Relaxed point defects in Hf2SnO5 (P21/c)

Each is one defect in a periodic cell, named by the atoms that it adds and removes. Nearby atoms may have rearranged, and its site needn't be the most stable one. Unless it was free, the lattice is the bulk crystal's, which may come from another functional.

Sc in place of one Hf atom (Hf31O80ScSn16, charge -1), loosely relaxed in r2SCAN+rVV10:
128
Lattice="-1.5537 0 10.428 -0.7768 -10.425 5.214 15.8812 0 0.2817" pbc="T T T"
O 4.435 -0.787 0.835
O 15.377 -0.833 1.122
O 10.242 -0.74 1.161
Hf 3.407 -2.402 1.482
O 0.111 -3.445 1.763
Sn 9.241 -2.442 1.83
Hf 14.267 -2.4 1.815
O 11.042 -3.409 2.062
O 1.852 -1.272 2.461
O 2.395 -3.974 2.685
O 12.712 -1.246 2.804
O 13.245 -3.951 3.03
O 4.046 -1.82 3.445
Hf 0.847 -2.829 3.674
Sn 5.857 -2.773 3.662
O 14.99 -1.779 3.731
O 9.852 -7.081 3.773
O 9.854 -1.866 3.772
Hf 11.7 -2.811 4.005
Hf 3.028 -5.425 4.093
Hf 3.019 -0.212 4.1
O 4.873 -4.482 4.331
Sn 8.854 -5.375 4.435
Hf 13.875 -5.426 4.429
O -0.276 -4.383 4.373
Sn 8.855 -0.161 4.436
Hf 13.885 -0.207 4.423
O 10.656 -4.41 4.665
O 1.469 -6.548 5.064
O 1.461 -1.35 5.071
O 2.001 -9.054 5.292
O 2.007 -3.855 5.281
O 12.316 -6.576 5.413
O 12.323 -1.359 5.411
O 12.857 -9.082 5.635
O 12.854 -3.866 5.634
O 3.664 -6.007 6.042
O 3.653 -0.8 6.052
Sn 5.471 -10.264 6.276
Hf 0.46 -10.21 6.285
O 14.592 -6.038 6.342
Hf 0.468 -5.009 6.307
Sn 5.462 -5.049 6.286
O 14.601 -0.827 6.338
O 9.465 -5.952 6.377
O 9.465 -0.738 6.378
Hf 11.31 -10.22 6.609
Hf 11.309 -5.005 6.61
Hf 2.633 -7.602 6.724
Hf 2.623 -2.419 6.713
O 4.488 -8.557 6.928
O 4.479 -3.334 6.933
O -0.673 -8.66 6.972
Sn 8.465 -7.655 7.044
Hf 13.491 -7.608 7.032
O -0.681 -3.446 6.972
Sn 8.464 -2.44 7.044
Hf 13.488 -2.394 7.033
O 10.266 -8.624 7.274
O 10.263 -3.41 7.275
O 1.041 -6.516 7.644
O 1.076 -1.258 7.676
O 1.611 -9.198 7.895
O 1.596 -3.951 7.871
O 11.929 -6.458 8.019
O 11.929 -1.245 8.019
O 12.466 -9.165 8.241
O 12.463 -3.951 8.242
O 3.255 -7.053 8.649
O 3.267 -1.816 8.662
Hf 0.091 -8.006 8.896
Sn 5.054 -7.975 8.885
O 14.205 -6.997 8.95
Hf 0.087 -2.837 8.891
Sn 5.09 -2.758 8.885
O 14.214 -1.777 8.943
O 9.076 -7.082 8.986
O 9.074 -1.867 8.986
Hf 10.922 -8.025 9.217
Hf 10.92 -2.812 9.217
Sc 2.286 -5.402 9.325
Hf 2.241 -0.207 9.309
O 4.091 -9.71 9.54
O -1.047 -9.59 9.581
Sn 8.077 -5.375 9.649
Hf 13.098 -5.428 9.637
O 4.181 -4.474 9.551
O -1.062 -4.384 9.576
Sn 8.075 -0.16 9.648
Hf 13.101 -0.217 9.634
O 9.881 -9.623 9.88
O 9.879 -4.411 9.882
O 0.66 -6.576 10.316
O 0.687 -1.328 10.278
O 1.237 -9.069 10.504
O 1.198 -3.815 10.516
O 11.538 -6.575 10.628
O 11.544 -1.364 10.626
O 12.083 -9.079 10.848
O 12.077 -3.87 10.849
O 2.896 -6.005 11.297
Sn 4.685 -10.276 11.488
Hf -0.315 -10.208 11.496
Sn 4.694 -5.053 11.485
Hf -0.295 -5.009 11.477
O 8.687 -5.953 11.592
O 13.816 -6.037 11.555
Hf 10.534 -10.217 11.823
Hf 10.53 -5.006 11.826
Hf 1.857 -7.592 11.898
O 3.701 -8.564 12.148
O 3.7 -3.332 12.147
O -1.441 -8.649 12.19
Hf 12.712 -7.603 12.243
Sn 7.688 -7.656 12.258
O 9.492 -8.62 12.487
O 0.3 -6.476 12.903
O 0.835 -9.182 13.112
O 11.156 -6.458 13.234
O 11.693 -9.164 13.455
O 2.496 -7.038 13.871
Hf -0.702 -8.029 14.108
Sn 4.308 -7.985 14.088
O 13.433 -6.991 14.162
Hf 10.146 -8.027 14.432
O 3.313 -9.694 14.755
O -1.832 -9.59 14.795
O 9.104 -9.626 15.093
